Relaxed crystal structures

Sn2VO4F (P-1), relaxed in r2SCAN+rVV10:
{"group": "P-1", "cell": {"a": 3.865, "b": 5.429, "c": 5.446, "alpha": 113.65, "beta": 94.39, "gamma": 108.54}, "sites": [["Sn", "2i", 0.3934, 0.6835, 0.3222], ["V", "1a", 0, 0, 0], ["O", "2i", 0.1528, 0.3183, 0.8781], ["O", "2i", 0.1753, 0.3062, 0.3615], ["F", "1d", 0.5, 0, 0]]}

Sn2VO4F (P21/c), relaxed in r2SCAN+rVV10:
{"group": "P2_1/c", "cell": {"a": 15.855, "b": 4.728, "c": 5.692, "beta": 89.13}, "sites": [["V", "4e", 0.0866, 0.024, 0.1367], ["F", "4e", 0.0316, 0.695, 0.3518], ["O", "4e", 0.1254, 0.3015, 0.9325], ["O", "4e", 0.1895, 0.688, 0.6651], ["Sn", "4e", 0.2412, -0.0028, 0.457], ["O", "4e", 0.2916, 0.306, 0.2443], ["O", "4e", 0.3609, 0.6831, 0.9749], ["Sn", "4e", 0.4107, 0.0072, 0.7758]]}

Sn2VO4F (P21/c), relaxed in r2SCAN+rVV10:
{"group": "P2_1/a", "cell": {"a": 13.428, "b": 5.54, "c": 7.581, "beta": 116.09}, "sites": [["Sn", "4e", 0.1747, 0.043, 0.1605], ["Sn", "4e", 0.0316, 0.4604, 0.3044], ["V", "4e", 0.1714, -0.0011, 0.7021], ["O", "4e", 0.1051, 0.1481, 0.4842], ["O", "4e", 0.3062, -0.0766, 0.7475], ["O", "4e", 0.167, 0.1616, 0.8923], ["O", "4e", 0.123, -0.2847, 0.7056], ["F", "4e", 0.0006, 0.2137, 0.07]]}

Sn2VO4F (P21/c), relaxed in r2SCAN+rVV10:
{"group": "P2_1/c", "cell": {"a": 16.037, "b": 4.707, "c": 5.709, "beta": 99.18}, "sites": [["V", "4e", 0.0865, 0.024, 0.1911], ["F", "4e", 0.027, 0.7324, 0.402], ["O", "4e", 0.1285, 0.2792, 0.4266], ["O", "4e", 0.1862, 0.7034, 0.6947], ["Sn", "4e", 0.2408, -0.0017, 0.9359], ["O", "4e", 0.2936, 0.2938, 0.1794], ["O", "4e", 0.3591, 0.6921, 0.4613], ["Sn", "4e", 0.4109, 0.007, 0.6883]]}

Sn2VO4F (P21), relaxed in r2SCAN+rVV10:
{"group": "P2_1", "cell": {"a": 15.98, "b": 4.703, "c": 5.659, "beta": 89}, "sites": [["V", "2a", 0.075, 0, 0.9179], ["Sn", "2a", 0.0803, 0.5233, 0.3929], ["O", "2a", 0.0308, 0.7077, 0.1021], ["O", "2a", 0.0346, 0.8289, 0.6167], ["F", "2a", 0.1314, 0.3063, 0.6975], ["O", "2a", 0.1282, 0.1935, 0.1918], ["O", "2a", 0.1971, 0.6949, 0.4264], ["F", "2a", 0.1942, 0.8066, 0.9167], ["Sn", "2a", 0.2444, 0.023, 0.2219], ["V", "2a", 0.2511, 0.4996, 0.6988], ["O", "2a", 0.2881, 0.322, 0.9902], ["O", "2a", 0.2963, 0.2148, 0.5037], ["O", "2a", 0.3618, 0.6922, 0.7245], ["O", "2a", 0.361, 0.8364, 0.2217], ["Sn", "2a", 0.4145, 0.0103, 0.5287], ["Sn", "2a", 0.4084, 0.5009, 0.0249]]}

Sn2VO4F (P21/c), relaxed in r2SCAN+rVV10:
{"group": "P2_1/c", "cell": {"a": 31.731, "b": 4.726, "c": 5.681, "beta": 89.12}, "sites": [["O", "4e", 0.016, 0.6933, 0.3656], ["V", "4e", 0.035, -0.0285, 0.1567], ["F", "4e", 0.0625, 0.3095, 0.9434], ["F", "4e", 0.0946, 0.6972, 0.6547], ["V", "4e", 0.122, 0.0229, 0.4392], ["O", "4e", 0.1414, 0.3013, 0.2349], ["O", "4e", 0.1735, 0.6877, 0.9675], ["Sn", "4e", 0.1993, -0.0025, 0.7598], ["O", "4e", 0.2245, 0.3065, 0.5474], ["O", "4e", 0.2592, 0.6827, 0.2773], ["Sn", "4e", 0.2841, 0.0071, 0.0786], ["Sn", "4e", 0.3732, -0.0062, 0.5278], ["O", "4e", 0.3984, 0.317, 0.3286], ["O", "4e", 0.4325, 0.6967, 0.0608], ["Sn", "4e", 0.4581, -0.0002, 0.8464], ["O", "4e", 0.4835, 0.3069, 0.6359]]}

Sn2VO4F (P2/m), relaxed in r2SCAN+rVV10:
{"group": "P2/m", "cell": {"a": 14.952, "b": 3.175, "c": 9.408, "beta": 71.54}, "sites": [["Sn", "2m", 0.1711, 0, 0.9248], ["Sn", "2n", -0.0038, 0.5, 0.2481], ["Sn", "2m", 0.1726, 0, 0.4076], ["Sn", "2n", 0.3376, 0.5, 0.5818], ["V", "2n", 0.3321, 0.5, 0.0807], ["V", "2m", 0.5028, 0, 0.7338], ["O", "2m", 0.2814, 0, 0.0151], ["O", "2m", 0.2719, 0, 0.5162], ["O", "2m", 0.0698, 0, 0.3056], ["O", "2m", 0.4015, 0, 0.6547], ["F", "2m", 0.4077, 0, 0.141], ["O", "2n", 0.1053, 0.5, 0.5376], ["F", "2n", 0.4416, 0.5, 0.884], ["O", "2n", 0.242, 0.5, 0.2753], ["O", "2n", 0.4378, 0.5, 0.3758], ["O", "2n", 0.2337, 0.5, 0.785]]}

Sn2VO4F (Pbca), relaxed in r2SCAN+rVV10:
{"group": "Pbca", "cell": {"a": 4.737, "b": 5.681, "c": 31.913}, "sites": [["Sn", "8c", 0.0026, 0.0321, 0.1198], ["Sn", "8c", 0.0064, 0.2063, 0.296], ["V", "8c", 0.0238, 0.6405, 0.957], ["O", "8c", 0.1832, 0.0091, 0.1791], ["O", "8c", 0.1878, 0.1734, 0.5941], ["O", "8c", 0.1939, 0.2425, 0.3551], ["O", "8c", 0.1985, 0.5618, 0.4377], ["F", "8c", 0.1948, 0.647, 0.0157]]}
